Relaxed structures from a DFT study of an adlayer of CH2CHCH2 on Al/Ir-terminated IrAl(110)

They can include metastable forms and reference structures, such as a clean host or a free molecule. Learned potentials proposed many of the starting structures, and made any amorphous part.

A slab (Al32C3H5Ir32), relaxed in rev-vdW-DF2 with the first 32 atoms held:
72
Lattice="10.4141 0 0 -3.4714 9.8185 0 0 0 25" pbc="T T F"
Ir 0.868 1.227 6
Al 3.471 1.227 6
Ir 6.075 1.227 6
Al 8.678 1.227 6
Al 0 3.682 6
Ir 2.603 3.682 6
Al 5.207 3.682 6
Ir 7.81 3.682 6
Ir -0.868 6.136 6
Al 1.736 6.136 6
Ir 4.339 6.136 6
Al 6.943 6.136 6
Al -1.736 8.591 6
Ir 0.868 8.591 6
Al 3.471 8.591 6
Ir 6.075 8.591 6
Al 0 0 8.126
Ir 2.603 0 8.126
Al 5.207 0 8.126
Ir 7.81 0 8.126
Ir -0.868 2.455 8.126
Al 1.736 2.455 8.126
Ir 4.339 2.455 8.126
Al 6.943 2.455 8.126
Al -1.736 4.909 8.126
Ir 0.868 4.909 8.126
Al 3.471 4.909 8.126
Ir 6.075 4.909 8.126
Ir -2.603 7.364 8.126
Al 0 7.364 8.126
Ir 2.603 7.364 8.126
Al 5.207 7.364 8.126
Ir 0.865 1.229 10.197
Ir 6.078 1.224 10.197
Ir 2.572 3.698 10.204
Ir 7.815 3.679 10.197
Ir -0.84 6.112 10.202
Ir 4.302 6.164 10.222
Ir 0.907 8.573 10.221
Ir 6.071 8.591 10.197
Al 3.471 1.23 10.259
Al 8.68 1.229 10.261
Al -0.011 3.667 10.306
Al 5.21 3.68 10.278
Al 1.735 6.14 10.314
Al 6.946 6.136 10.257
Al -1.737 8.592 10.277
Al 3.482 8.599 10.316
Ir 2.623 0.02 12.271
Ir 7.845 0.045 12.289
Ir 4.324 2.436 12.273
Ir 9.525 2.417 12.294
Ir 6.1 4.933 12.271
Ir 7.797 7.34 12.27
Ir 0.886 4.948 12.411
Al 3.541 4.862 12.397
Al -0.07 7.396 12.398
Al 5.228 0.018 12.477
Al 1.717 2.453 12.499
Al 6.92 2.477 12.537
Al -1.724 4.888 12.511
Ir 2.598 7.341 12.48
Al 5.223 7.39 12.485
Al -3.438 9.799 12.538
C 1.259 5.328 14.522
C 2.402 6.276 14.529
C 2.245 7.69 14.634
H 3.376 5.858 14.82
H 1.252 8.072 14.898
H 1.497 4.388 15.032
H 0.359 5.769 14.973
H 3.067 8.277 15.046

A slab (Al32C3H5Ir32), relaxed in rev-vdW-DF2 with the first 32 atoms held:
72
Lattice="10.4141 0 0 -3.4714 9.8185 0 0 0 25" pbc="T T F"
Ir 0.868 1.227 6
Al 3.471 1.227 6
Ir 6.075 1.227 6
Al 8.678 1.227 6
Al 0 3.682 6
Ir 2.603 3.682 6
Al 5.207 3.682 6
Ir 7.81 3.682 6
Ir -0.868 6.136 6
Al 1.736 6.136 6
Ir 4.339 6.136 6
Al 6.943 6.136 6
Al -1.736 8.591 6
Ir 0.868 8.591 6
Al 3.471 8.591 6
Ir 6.075 8.591 6
Al 0 0 8.126
Ir 2.603 0 8.126
Al 5.207 0 8.126
Ir 7.81 0 8.126
Ir -0.868 2.455 8.126
Al 1.736 2.455 8.126
Ir 4.339 2.455 8.126
Al 6.943 2.455 8.126
Al -1.736 4.909 8.126
Ir 0.868 4.909 8.126
Al 3.471 4.909 8.126
Ir 6.075 4.909 8.126
Ir -2.603 7.364 8.126
Al 0 7.364 8.126
Ir 2.603 7.364 8.126
Al 5.207 7.364 8.126
Ir 0.899 1.212 10.204
Ir 6.07 1.23 10.197
Ir 2.606 3.681 10.197
Ir 7.807 3.685 10.197
Ir 4.343 6.137 10.197
Ir -0.908 6.155 10.222
Ir 0.84 8.616 10.202
Ir 6.112 8.564 10.222
Al 3.482 1.243 10.306
Al 8.675 1.229 10.278
Al 0 3.679 10.258
Al 5.205 3.68 10.261
Al 1.737 6.136 10.277
Al 6.932 6.128 10.316
Al -1.735 8.588 10.314
Al 3.468 8.592 10.257
Ir -0.852 2.474 12.273
Ir 4.36 2.493 12.294
Ir 0.848 4.889 12.271
Ir 6.04 4.864 12.289
Ir 2.617 7.388 12.27
Ir 4.314 9.795 12.271
Al 10.343 0.047 12.396
Al 0.07 7.332 12.399
Ir -0.886 9.78 12.412
Al 5.195 0.022 12.512
Al 6.966 2.432 12.537
Al 1.754 2.456 12.498
Al 3.438 4.928 12.538
Al 8.658 4.891 12.478
Al 5.19 7.338 12.484
Ir -2.598 7.387 12.48
C -2.411 8.457 14.527
C -1.271 9.408 14.521
C -2.25 7.044 14.635
H 7.027 8.872 14.816
H -1.256 6.666 14.902
H 1.959 0.531 15.028
H 7.343 6.454 15.047
H -0.371 8.97 14.977

A slab (Al32C3H5Ir32), relaxed in rev-vdW-DF2 with the first 32 atoms held:
72
Lattice="10.4141 0 0 -3.4714 9.8185 0 0 0 25" pbc="T T F"
Ir 0.868 1.227 6
Al 3.471 1.227 6
Ir 6.075 1.227 6
Al 8.678 1.227 6
Al 0 3.682 6
Ir 2.603 3.682 6
Al 5.207 3.682 6
Ir 7.81 3.682 6
Ir -0.868 6.136 6
Al 1.736 6.136 6
Ir 4.339 6.136 6
Al 6.943 6.136 6
Al -1.736 8.591 6
Ir 0.868 8.591 6
Al 3.471 8.591 6
Ir 6.075 8.591 6
Al 0 0 8.126
Ir 2.603 0 8.126
Al 5.207 0 8.126
Ir 7.81 0 8.126
Ir -0.868 2.455 8.126
Al 1.736 2.455 8.126
Ir 4.339 2.455 8.126
Al 6.943 2.455 8.126
Al -1.736 4.909 8.126
Ir 0.868 4.909 8.126
Al 3.471 4.909 8.126
Ir 6.075 4.909 8.126
Ir -2.603 7.364 8.126
Al 0 7.364 8.126
Ir 2.603 7.364 8.126
Al 5.207 7.364 8.126
Ir 0.868 1.228 10.194
Ir 6.077 1.228 10.207
Ir 2.592 3.664 10.182
Ir 7.763 3.713 10.229
Ir -0.87 6.137 10.197
Ir 4.306 6.155 10.213
Ir 0.929 8.552 10.243
Ir 6.086 8.607 10.18
Al 3.477 1.211 10.264
Al 8.677 1.25 10.263
Al -0.028 3.67 10.257
Al 5.206 3.69 10.311
Al 1.722 6.116 10.289
Al 6.938 6.143 10.292
Al -1.71 8.605 10.26
Al 3.484 8.601 10.314
Ir 7.856 0.054 12.285
Ir 4.312 2.414 12.285
Ir 9.53 2.46 12.281
Al 3.427 4.809 12.33
Ir 0.804 4.86 12.262
Ir -2.55 7.414 12.261
Al 5.293 7.453 12.35
Ir -0.839 9.815 12.277
Ir 6.06 4.992 12.378
Ir 2.65 7.307 12.45
Al 6.923 2.5 12.535
Al 8.644 4.91 12.54
Al 0.018 7.357 12.499
Al 1.76 9.809 12.505
Al 0.044 0.041 12.555
Al 1.707 2.415 12.552
C 5.074 5.962 14.217
C 3.572 6.18 14.239
H 3.006 5.264 14.493
H 5.591 6.877 14.573
C 2.883 7.385 14.617
H 5.36 5.173 14.927
H 3.486 8.239 14.937
H 1.933 7.282 15.146

A slab (Al32C6H10Ir32), relaxed in rev-vdW-DF2 with the first 32 atoms held:
80
Lattice="10.4141 0 0 -3.4714 9.8185 0 0 0 25" pbc="T T F"
Ir 0.868 1.227 6
Al 3.471 1.227 6
Ir 6.075 1.227 6
Al 8.678 1.227 6
Al 0 3.682 6
Ir 2.603 3.682 6
Al 5.207 3.682 6
Ir 7.81 3.682 6
Ir -0.868 6.136 6
Al 1.736 6.136 6
Ir 4.339 6.136 6
Al 6.943 6.136 6
Al -1.736 8.591 6
Ir 0.868 8.591 6
Al 3.471 8.591 6
Ir 6.075 8.591 6
Al 0 0 8.126
Ir 2.603 0 8.126
Al 5.207 0 8.126
Ir 7.81 0 8.126
Ir -0.868 2.455 8.126
Al 1.736 2.455 8.126
Ir 4.339 2.455 8.126
Al 6.943 2.455 8.126
Al -1.736 4.909 8.126
Ir 0.868 4.909 8.126
Al 3.471 4.909 8.126
Ir 6.075 4.909 8.126
Ir -2.603 7.364 8.126
Al 0 7.364 8.126
Ir 2.603 7.364 8.126
Al 5.207 7.364 8.126
Al 3.474 1.229 10.248
Ir 6.107 1.199 10.202
Ir 0.828 1.255 10.223
Ir 2.571 3.698 10.202
Ir 7.853 3.661 10.223
Ir -0.835 6.109 10.202
Al 6.946 6.138 10.247
Ir 4.299 6.164 10.223
Ir 0.91 8.57 10.223
Ir 6.043 8.606 10.202
Al 8.68 1.232 10.304
Al -0.002 3.674 10.332
Al 5.209 3.679 10.27
Al 1.737 6.142 10.304
Al -1.733 8.588 10.27
Al 3.47 8.583 10.333
Ir 2.636 0.027 12.262
Ir 4.316 2.43 12.264
Ir 6.107 4.936 12.262
Ir 7.787 7.34 12.263
Ir 7.835 0.055 12.41
Al 6.864 2.491 12.404
Al 3.552 4.857 12.395
Ir 0.893 4.961 12.409
Al -0.078 7.401 12.404
Al -3.391 9.766 12.394
Al 5.217 0.012 12.479
Ir 9.527 2.414 12.495
Al 1.747 2.464 12.472
Al -1.726 4.922 12.477
Ir 2.586 7.324 12.497
Al 5.219 7.373 12.471
C 8.306 0.335 14.513
C 9.38 1.366 14.536
C 1.332 5.256 14.516
C 2.427 6.263 14.538
C 9.09 2.76 14.624
C 2.176 7.663 14.633
H -0.039 1.035 14.861
H 8.061 3.052 14.867
H 3.417 5.904 14.85
H 1.156 7.98 14.884
H 7.396 0.691 15.019
H 1.638 4.314 14.99
H 0.425 5.639 15.009
H 5.167 9.215 14.977
H -0.572 3.422 15.056
H 2.949 8.302 15.061

A slab (Al32C6H10Ir32), relaxed in rev-vdW-DF2 with the first 32 atoms held:
80
Lattice="10.4141 0 0 -3.4714 9.8185 0 0 0 25" pbc="T T F"
Ir 0.868 1.227 6
Al 3.471 1.227 6
Ir 6.075 1.227 6
Al 8.678 1.227 6
Al 0 3.682 6
Ir 2.603 3.682 6
Al 5.207 3.682 6
Ir 7.81 3.682 6
Ir -0.868 6.136 6
Al 1.736 6.136 6
Ir 4.339 6.136 6
Al 6.943 6.136 6
Al -1.736 8.591 6
Ir 0.868 8.591 6
Al 3.471 8.591 6
Ir 6.075 8.591 6
Al 0 0 8.126
Ir 2.603 0 8.126
Al 5.207 0 8.126
Ir 7.81 0 8.126
Ir -0.868 2.455 8.126
Al 1.736 2.455 8.126
Ir 4.339 2.455 8.126
Al 6.943 2.455 8.126
Al -1.736 4.909 8.126
Ir 0.868 4.909 8.126
Al 3.471 4.909 8.126
Ir 6.075 4.909 8.126
Ir -2.603 7.364 8.126
Al 0 7.364 8.126
Ir 2.603 7.364 8.126
Al 5.207 7.364 8.126
Ir 0.902 1.194 10.222
Al 8.676 1.224 10.249
Ir 6.047 1.252 10.202
Ir 2.64 3.662 10.202
Ir 7.768 3.703 10.223
Al 1.734 6.134 10.246
Ir 4.379 6.108 10.222
Ir -0.898 6.164 10.203
Ir 0.827 8.62 10.223
Ir 6.106 8.573 10.202
Al 3.466 1.226 10.303
Al 0 3.682 10.27
Al 5.208 3.689 10.334
Al 6.943 6.131 10.303
Al -1.729 8.594 10.334
Al 3.471 8.591 10.269
Ir 7.828 0.024 12.265
Ir 9.526 2.426 12.26
Ir 0.888 4.937 12.261
Ir 2.576 7.325 12.263
Ir 4.286 2.419 12.41
Al 1.67 2.515 12.408
Al -1.657 4.867 12.409
Ir 7.795 7.302 12.41
Al 5.13 7.414 12.391
Al 1.809 9.763 12.392
Ir 2.628 0.034 12.494
Al 6.938 2.441 12.462
Al 3.461 4.895 12.486
Ir 6.099 4.945 12.493
Al -0.01 7.349 12.487
Al 6.931 9.809 12.462
C 3.591 0.508 14.527
C 4.202 1.864 14.51
C 6.218 6.009 14.526
C 7.285 7.047 14.508
C 2.183 0.305 14.629
C 6.51 4.617 14.627
H 5.219 6.338 14.842
H 0.771 9.499 14.84
H 1.56 1.17 14.889
H 7.537 4.329 14.885
H 5.2 1.855 14.967
H 3.569 2.601 15.027
H -2.222 6.705 15.031
H 6.935 7.984 14.959
H 5.752 3.963 15.059
H -1.643 9.185 15.059

A slab (Al32C6H10Ir32), relaxed in rev-vdW-DF2 with the first 32 atoms held:
80
Lattice="10.4141 0 0 -3.4714 9.8185 0 0 0 25" pbc="T T F"
Ir 0.868 1.227 6
Al 3.471 1.227 6
Ir 6.075 1.227 6
Al 8.678 1.227 6
Al 0 3.682 6
Ir 2.603 3.682 6
Al 5.207 3.682 6
Ir 7.81 3.682 6
Ir -0.868 6.136 6
Al 1.736 6.136 6
Ir 4.339 6.136 6
Al 6.943 6.136 6
Al -1.736 8.591 6
Ir 0.868 8.591 6
Al 3.471 8.591 6
Ir 6.075 8.591 6
Al 0 0 8.126
Ir 2.603 0 8.126
Al 5.207 0 8.126
Ir 7.81 0 8.126
Ir -0.868 2.455 8.126
Al 1.736 2.455 8.126
Ir 4.339 2.455 8.126
Al 6.943 2.455 8.126
Al -1.736 4.909 8.126
Ir 0.868 4.909 8.126
Al 3.471 4.909 8.126
Ir 6.075 4.909 8.126
Ir -2.603 7.364 8.126
Al 0 7.364 8.126
Ir 2.603 7.364 8.126
Al 5.207 7.364 8.126
Ir 0.896 1.199 10.202
Al 8.683 1.227 10.248
Ir 6.039 1.256 10.221
Ir 2.612 3.678 10.223
Ir 7.811 3.679 10.2
Ir -0.84 6.108 10.202
Al 6.948 6.136 10.248
Ir 4.304 6.165 10.221
Ir 0.876 8.587 10.223
Ir 6.075 8.588 10.2
Al 3.471 1.232 10.299
Al -0.013 3.661 10.299
Al 5.221 3.692 10.305
Al 1.736 6.142 10.299
Al -1.749 8.57 10.299
Al 3.485 8.602 10.305
Ir 7.856 0.054 12.283
Ir 9.524 2.394 12.287
Ir 6.12 4.964 12.283
Ir 7.788 7.303 12.288
Ir 2.64 0.035 12.398
Al 1.656 2.471 12.376
Ir 0.904 4.944 12.398
Al 3.555 4.891 12.363
Al -0.08 7.38 12.376
Al 1.819 9.8 12.363
Ir 4.329 2.429 12.477
Al 6.956 2.495 12.505
Al -1.705 4.87 12.531
Ir 2.593 7.339 12.477
Al 5.22 7.404 12.505
Al -3.441 9.779 12.531
C 2.943 0.446 14.51
C 4.122 1.348 14.525
C 1.208 5.355 14.511
C 2.386 6.256 14.525
C 4.01 2.765 14.633
C 2.276 7.673 14.633
H 5.083 0.9 14.812
H 3.348 5.808 14.811
H 2.055 0.934 14.938
H 3.029 3.162 14.913
H 0.32 5.843 14.939
H 1.295 8.071 14.914
H 4.852 3.329 15.04
H 3.118 8.237 15.04
H 1.384 4.416 15.051
H -0.352 9.325 15.05

A slab (Al32C6H10Ir32), relaxed in rev-vdW-DF2 with the first 32 atoms held:
80
Lattice="10.4141 0 0 -3.4714 9.8185 0 0 0 25" pbc="T T F"
Ir 0.868 1.227 6
Al 3.471 1.227 6
Ir 6.075 1.227 6
Al 8.678 1.227 6
Al 0 3.682 6
Ir 2.603 3.682 6
Al 5.207 3.682 6
Ir 7.81 3.682 6
Ir -0.868 6.136 6
Al 1.736 6.136 6
Ir 4.339 6.136 6
Al 6.943 6.136 6
Al -1.736 8.591 6
Ir 0.868 8.591 6
Al 3.471 8.591 6
Ir 6.075 8.591 6
Al 0 0 8.126
Ir 2.603 0 8.126
Al 5.207 0 8.126
Ir 7.81 0 8.126
Ir -0.868 2.455 8.126
Al 1.736 2.455 8.126
Ir 4.339 2.455 8.126
Al 6.943 2.455 8.126
Al -1.736 4.909 8.126
Ir 0.868 4.909 8.126
Al 3.471 4.909 8.126
Ir 6.075 4.909 8.126
Ir -2.603 7.364 8.126
Al 0 7.364 8.126
Ir 2.603 7.364 8.126
Al 5.207 7.364 8.126
Ir 0.87 1.224 10.199
Ir 6.077 1.224 10.199
Al 8.68 1.231 10.25
Ir 2.571 3.696 10.205
Ir 7.778 3.696 10.205
Ir -0.879 6.141 10.222
Ir 4.328 6.14 10.222
Ir 0.911 8.571 10.221
Ir 6.117 8.571 10.221
Al 3.473 1.231 10.25
Al -0.012 3.661 10.297
Al 5.195 3.661 10.297
Al 1.739 6.138 10.298
Al 6.946 6.138 10.299
Al -1.721 8.601 10.304
Al 3.486 8.601 10.304
Ir 2.655 0.043 12.283
Ir 7.862 0.043 12.282
Ir 4.31 2.405 12.289
Ir 9.518 2.405 12.289
Al -1.663 4.837 12.386
Al 3.544 4.837 12.385
Ir 0.901 4.95 12.398
Ir 6.109 4.949 12.398
Al -0.033 7.413 12.367
Al 5.174 7.413 12.365
Al 0.045 0.011 12.494
Al 5.252 0.011 12.496
Al 1.709 2.456 12.519
Al 6.916 2.455 12.518
Ir 2.607 7.326 12.479
Ir 7.813 7.325 12.48
C 1.219 5.361 14.507
C 6.429 5.357 14.507
C 2.402 6.261 14.513
C 7.603 6.269 14.515
C 2.303 7.678 14.637
C 7.485 7.685 14.633
H -1.854 5.814 14.809
H 3.355 5.793 14.799
H 1.331 8.098 14.921
H 6.505 8.093 14.907
H 1.403 4.421 15.04
H 6.622 4.417 15.038
H 5.549 5.845 14.955
H 0.344 5.86 14.951
H 3.154 8.234 15.037
H -2.089 8.254 15.038

A slab (Al32C9H15Ir32), relaxed in rev-vdW-DF2 with the first 32 atoms held:
88
Lattice="10.4141 0 0 -3.4714 9.8185 0 0 0 25" pbc="T T F"
Ir 0.868 1.227 6
Al 3.471 1.227 6
Ir 6.075 1.227 6
Al 8.678 1.227 6
Al 0 3.682 6
Ir 2.603 3.682 6
Al 5.207 3.682 6
Ir 7.81 3.682 6
Ir -0.868 6.136 6
Al 1.736 6.136 6
Ir 4.339 6.136 6
Al 6.943 6.136 6
Al -1.736 8.591 6
Ir 0.868 8.591 6
Al 3.471 8.591 6
Ir 6.075 8.591 6
Al 0 0 8.126
Ir 2.603 0 8.126
Al 5.207 0 8.126
Ir 7.81 0 8.126
Ir -0.868 2.455 8.126
Al 1.736 2.455 8.126
Ir 4.339 2.455 8.126
Al 6.943 2.455 8.126
Al -1.736 4.909 8.126
Ir 0.868 4.909 8.126
Al 3.471 4.909 8.126
Ir 6.075 4.909 8.126
Ir -2.603 7.364 8.126
Al 0 7.364 8.126
Ir 2.603 7.364 8.126
Al 5.207 7.364 8.126
Ir 0.857 1.226 10.226
Ir 6.066 1.232 10.222
Ir 2.619 3.676 10.224
Ir 7.859 3.658 10.227
Ir -0.834 6.104 10.206
Al 6.949 6.138 10.242
Ir 4.303 6.163 10.225
Ir 0.875 8.586 10.225
Ir 6.043 8.603 10.209
Al 3.475 1.23 10.286
Al 8.685 1.229 10.289
Al 0.005 3.669 10.311
Al 5.226 3.692 10.288
Al 1.74 6.142 10.291
Al -1.747 8.565 10.285
Al 3.471 8.581 10.309
Ir 6.132 4.95 12.273
Ir 7.787 7.305 12.28
Ir 2.658 0.034 12.388
Ir 7.846 0.044 12.395
Al 1.701 2.478 12.351
Al 6.912 2.502 12.367
Ir 0.923 4.942 12.399
Al 3.571 4.888 12.365
Al -0.081 7.373 12.377
Al -3.387 9.735 12.385
Al 1.812 9.783 12.358
Ir 4.34 2.419 12.476
Ir 9.545 2.394 12.495
Al -1.704 4.911 12.5
Ir 2.589 7.318 12.493
Al 5.226 7.367 12.499
C 8.244 0.361 14.505
C 2.926 0.487 14.494
C 9.36 1.347 14.525
C 4.133 1.357 14.51
C 1.245 5.323 14.511
C 2.383 6.28 14.54
C 4.053 2.776 14.63
C 9.124 2.751 14.623
C 2.177 7.688 14.621
H 5.077 0.876 14.804
H -0.078 0.967 14.857
H 2.06 1.022 14.917
H 8.108 3.078 14.875
H 3.085 3.192 14.927
H 3.356 5.889 14.866
H 1.165 8.024 14.872
H 7.351 0.77 15.005
H 4.91 3.326 15.024
H 1.48 4.388 15.037
H 0.342 5.763 14.961
H 2.967 8.308 15.05
H 5.056 9.235 14.99
H -0.514 3.384 15.056
H -0.41 9.375 15.06

A slab (Al32C9H15Ir32), relaxed in rev-vdW-DF2 with the first 32 atoms held:
88
Lattice="10.4141 0 0 -3.4714 9.8185 0 0 0 25" pbc="T T F"
Ir 0.868 1.227 6
Al 3.471 1.227 6
Ir 6.075 1.227 6
Al 8.678 1.227 6
Al 0 3.682 6
Ir 2.603 3.682 6
Al 5.207 3.682 6
Ir 7.81 3.682 6
Ir -0.868 6.136 6
Al 1.736 6.136 6
Ir 4.339 6.136 6
Al 6.943 6.136 6
Al -1.736 8.591 6
Ir 0.868 8.591 6
Al 3.471 8.591 6
Ir 6.075 8.591 6
Al 0 0 8.126
Ir 2.603 0 8.126
Al 5.207 0 8.126
Ir 7.81 0 8.126
Ir -0.868 2.455 8.126
Al 1.736 2.455 8.126
Ir 4.339 2.455 8.126
Al 6.943 2.455 8.126
Al -1.736 4.909 8.126
Ir 0.868 4.909 8.126
Al 3.471 4.909 8.126
Ir 6.075 4.909 8.126
Ir -2.603 7.364 8.126
Al 0 7.364 8.126
Ir 2.603 7.364 8.126
Al 5.207 7.364 8.126
Ir 0.858 1.231 10.223
Ir 6.064 1.227 10.225
Ir 2.65 3.658 10.226
Ir 7.822 3.68 10.222
Al 1.739 6.138 10.242
Ir 4.365 6.109 10.206
Ir -0.9 6.17 10.226
Ir 0.836 8.606 10.208
Ir 6.081 8.578 10.226
Al 3.476 1.229 10.289
Al 8.681 1.232 10.287
Al 0.016 3.693 10.288
Al 5.212 3.672 10.313
Al 6.947 6.138 10.29
Al -1.742 8.587 10.311
Al 3.457 8.569 10.284
Ir 0.908 4.954 12.27
Ir 2.58 7.309 12.281
Ir 7.848 0.05 12.391
Ir 2.628 0.057 12.399
Al 1.699 2.51 12.374
Al 6.903 2.487 12.361
Al -1.658 4.879 12.373
Ir 6.148 4.934 12.398
Al 5.124 7.397 12.37
Al 1.81 9.74 12.381
Al -3.402 9.788 12.362
Ir 4.33 2.405 12.492
Ir 9.545 2.413 12.474
Al 3.49 4.913 12.481
Ir 7.776 7.328 12.493
Al 0.013 7.371 12.484
C 3.074 0.349 14.503
C 8.189 0.451 14.497
C 4.184 1.341 14.515
C 9.351 1.383 14.509
C 6.17 5.526 14.49
C 6.807 6.874 14.508
C 3.951 2.744 14.629
C 9.191 2.798 14.614
C -2.193 7.041 14.621
H -0.1 0.958 14.825
H 5.166 0.962 14.829
H 6.176 7.707 14.842
H 2.94 3.073 14.9
H 8.194 3.168 14.884
H 5.163 5.558 14.927
H -1.593 6.161 14.884
H 2.184 0.744 15.021
H 7.305 0.925 14.954
H -0.405 3.397 15.02
H 6.776 4.794 15.047
H -0.094 9.225 14.979
H 4.92 9.336 15.04
H 4.739 3.368 15.052
H -1.816 7.967 15.057

A slab (Al32C9H15Ir32), relaxed in rev-vdW-DF2 with the first 32 atoms held:
88
Lattice="10.4141 0 0 -3.4714 9.8185 0 0 0 25" pbc="T T F"
Ir 0.868 1.227 6
Al 3.471 1.227 6
Ir 6.075 1.227 6
Al 8.678 1.227 6
Al 0 3.682 6
Ir 2.603 3.682 6
Al 5.207 3.682 6
Ir 7.81 3.682 6
Ir -0.868 6.136 6
Al 1.736 6.136 6
Ir 4.339 6.136 6
Al 6.943 6.136 6
Al -1.736 8.591 6
Ir 0.868 8.591 6
Al 3.471 8.591 6
Ir 6.075 8.591 6
Al 0 0 8.126
Ir 2.603 0 8.126
Al 5.207 0 8.126
Ir 7.81 0 8.126
Ir -0.868 2.455 8.126
Al 1.736 2.455 8.126
Ir 4.339 2.455 8.126
Al 6.943 2.455 8.126
Al -1.736 4.909 8.126
Ir 0.868 4.909 8.126
Al 3.471 4.909 8.126
Ir 6.075 4.909 8.126
Ir -2.603 7.364 8.126
Al 0 7.364 8.126
Ir 2.603 7.364 8.126
Al 5.207 7.364 8.126
Ir 0.833 1.241 10.207
Ir 6.079 1.225 10.225
Ir 2.588 3.682 10.227
Ir 7.807 3.693 10.223
Ir -0.823 6.116 10.227
Ir 4.352 6.123 10.224
Al -1.733 8.594 10.241
Ir 0.898 8.561 10.208
Ir 6.033 8.621 10.224
Al 3.459 1.204 10.285
Al 8.673 1.222 10.311
Al 0.003 3.686 10.29
Al 5.212 3.684 10.287
Al 1.735 6.128 10.31
Al 6.953 6.153 10.287
Al 3.469 8.598 10.29
Al 3.423 4.957 12.349
Ir -2.56 7.414 12.273
Ir -0.911 9.774 12.28
Al 5.11 0.021 12.392
Al 1.806 2.382 12.373
Al 6.994 2.421 12.358
Ir -0.856 2.519 12.396
Ir 4.394 2.491 12.391
Al 8.63 4.966 12.369
Ir 2.629 7.418 12.4
Al 5.294 7.355 12.364
Al 0.003 0.016 12.492
Ir 0.856 4.857 12.496
Ir 6.036 4.895 12.472
Al 0.014 7.375 12.503
Ir 4.311 9.777 12.486
C -0.372 2.777 14.498
C 4.574 3.005 14.492
C 0.711 3.801 14.518
C 5.121 4.392 14.5
C 3.073 7.725 14.503
C 4.165 8.74 14.524
C 7.35 0.316 14.607
C 6.521 4.655 14.605
C 0.432 5.198 14.624
H 4.436 5.183 14.832
H 6.317 0.59 14.858
H 1.698 3.459 14.853
H 7.168 3.811 14.873
H -0.593 5.496 14.88
H 5.155 8.403 14.859
H 8.098 0.982 15.042
H -0.044 1.834 14.956
H 5.269 2.309 14.985
H 3.608 2.936 15.01
H 9.149 3.141 15.031
H 6.851 5.611 15.02
H 3.376 6.795 15.004
H 2.167 8.108 14.998
H 1.191 5.851 15.058

A slab (Al32C9H15Ir32), relaxed in rev-vdW-DF2 with the first 32 atoms held:
88
Lattice="10.4141 0 0 -3.4714 9.8185 0 0 0 25" pbc="T T F"
Ir 0.868 1.227 6
Al 3.471 1.227 6
Ir 6.075 1.227 6
Al 8.678 1.227 6
Al 0 3.682 6
Ir 2.603 3.682 6
Al 5.207 3.682 6
Ir 7.81 3.682 6
Ir -0.868 6.136 6
Al 1.736 6.136 6
Ir 4.339 6.136 6
Al 6.943 6.136 6
Al -1.736 8.591 6
Ir 0.868 8.591 6
Al 3.471 8.591 6
Ir 6.075 8.591 6
Al 0 0 8.126
Ir 2.603 0 8.126
Al 5.207 0 8.126
Ir 7.81 0 8.126
Ir -0.868 2.455 8.126
Al 1.736 2.455 8.126
Ir 4.339 2.455 8.126
Al 6.943 2.455 8.126
Al -1.736 4.909 8.126
Ir 0.868 4.909 8.126
Al 3.471 4.909 8.126
Ir 6.075 4.909 8.126
Ir -2.603 7.364 8.126
Al 0 7.364 8.126
Ir 2.603 7.364 8.126
Al 5.207 7.364 8.126
Al 3.474 1.23 10.241
Ir 6.105 1.198 10.208
Ir 0.826 1.257 10.224
Ir 2.568 3.696 10.207
Ir 7.815 3.68 10.225
Ir -0.872 6.147 10.223
Ir 4.324 6.137 10.227
Ir 0.912 8.571 10.227
Ir 6.087 8.578 10.224
Al 8.676 1.234 10.29
Al -0.005 3.676 10.312
Al 5.195 3.658 10.285
Al 1.738 6.141 10.29
Al 6.948 6.138 10.287
Al -1.726 8.607 10.288
Al 3.471 8.583 10.309
Ir 2.646 0.049 12.273
Ir 4.297 2.41 12.28
Al 5.159 7.411 12.349
Ir 7.836 0.053 12.399
Al 6.847 2.475 12.392
Al 3.541 4.836 12.373
Al -1.684 4.875 12.36
Ir 6.129 4.943 12.391
Ir 0.881 4.974 12.397
Al -0.049 7.421 12.368
Al -3.385 9.809 12.364
Al 5.22 0.011 12.501
Ir 9.519 2.413 12.487
Al 1.74 2.471 12.492
Ir 2.592 7.312 12.495
Ir 7.771 7.348 12.473
C 8.266 0.365 14.504
C 9.371 1.364 14.523
C 1.363 5.237 14.498
C 6.305 5.455 14.492
C 2.443 6.266 14.52
C 6.846 6.844 14.499
C 9.107 2.763 14.614
C -2.17 7.114 14.61
C 2.156 7.662 14.62
H -0.056 1.01 14.85
H 6.156 7.633 14.826
H 8.082 3.052 14.873
H 3.43 5.93 14.861
H -1.521 6.274 14.882
H 1.13 7.956 14.87
H 7.362 0.762 14.992
H -0.544 3.413 15.046
H 1.695 4.296 14.958
H 7.002 4.762 14.985
H 5.339 5.383 15.008
H 0.469 5.598 15.031
H -1.847 8.072 15.025
H 5.082 9.25 15.008
H 2.91 8.321 15.055
